Relaxed crystal structures

ThIBr (P63/mmc), relaxed in r2SCAN+rVV10:
{"group": "P6_3/mmc", "cell": {"a": 3.867, "c": 30.829}, "sites": [["Th", "2a", 0, 0, 0], ["Th", "2c", "1/3", "2/3", 0.25], ["I", "4f", "1/3", "2/3", 0.0752], ["Br", "4e", 0, 0, 0.1835]]}

CdIBr (P3m1), relaxed in r2SCAN+rVV10:
{"group": "P3m1", "cell": {"a": 4.128, "c": 6.563}, "sites": [["Cd", "1a", 0, 0, 0], ["I", "1b", "1/3", "2/3", 0.2673], ["Br", "1c", "2/3", "1/3", 0.7686]]}

CuNBr (Cmce), relaxed in r2SCAN+rVV10:
{"group": "Cmce", "cell": {"a": 6.034, "b": 6.258, "c": 12.839}, "sites": [["Cu", "8f", 0, 0.1726, 0.1653], ["N", "8f", 0, 0.0346, 0.04], ["Br", "8f", 0, 0.5543, 0.1585]]}

AgIBr (Cmce), relaxed in r2SCAN+rVV10:
{"group": "Cmce", "cell": {"a": 5.9, "b": 6.174, "c": 19.822}, "sites": [["Ag", "8f", 0, 0.1301, 0.1744], ["I", "8f", 0, 0.8702, 0.0577], ["Br", "8f", 0, 0.5655, 0.1874]]}

PdBrCl (Pc), relaxed in r2SCAN+rVV10:
{"group": "Pc", "cell": {"a": 5.703, "b": 3.892, "c": 6.644, "beta": 107.53}, "sites": [["Pd", "2a", 0, 0.7425, 0], ["Br", "2a", 0.2688, 0.0058, 0.3176], ["Cl", "2a", 0.7511, 0.493, 0.6876]]}

PdBrCl (P3m1), relaxed in r2SCAN+rVV10:
{"group": "P3m1", "cell": {"a": 7.186, "c": 5.119}, "sites": [["Pd", "3d", 0.5032, 0.4968, 0], ["Br", "3d", 0.1742, 0.8258, 0.2544], ["Cl", "3d", 0.8191, 0.1809, 0.7589]]}

PdBrF (P3m1), relaxed in r2SCAN:
{"group": "P3m1", "cell": {"a": 7.241, "c": 4.149}, "sites": [["Pd", "3d", 0.5103, 0.4897, 0], ["Br", "3d", 0.1746, 0.8254, 0.267], ["F", "3d", 0.7957, 0.2043, 0.7769]]}

AuOBr (P3m1), relaxed in r2SCAN+rVV10:
{"group": "P3m1", "cell": {"a": 7.285, "c": 3.9}, "sites": [["Au", "3d", 0.5188, 0.4812, 0], ["Br", "3d", 0.1678, 0.8322, 0.2826], ["O", "3d", 0.7935, 0.2065, 0.7654]]}

PdBrF (P21), relaxed in r2SCAN+rVV10:
{"group": "P2_1", "cell": {"a": 5.439, "b": 4.002, "c": 6.144, "beta": 117.47}, "sites": [["Pd", "2a", 0.001, 0, 0.2686], ["Br", "2a", 0.2899, 0.2354, 0.1122], ["F", "2a", 0.2178, 0.2683, 0.5809]]}

PdBrF (Pmmn), relaxed in r2SCAN+rVV10:
{"group": "Pmmn", "origin": 2, "cell": {"a": 4.362, "b": 3.659, "c": 7.669}, "sites": [["Pd", "2b", 0.25, 0.75, 0.1191], ["Br", "2a", 0.25, 0.25, 0.3444], ["F", "2a", 0.25, 0.25, 0.9211]]}
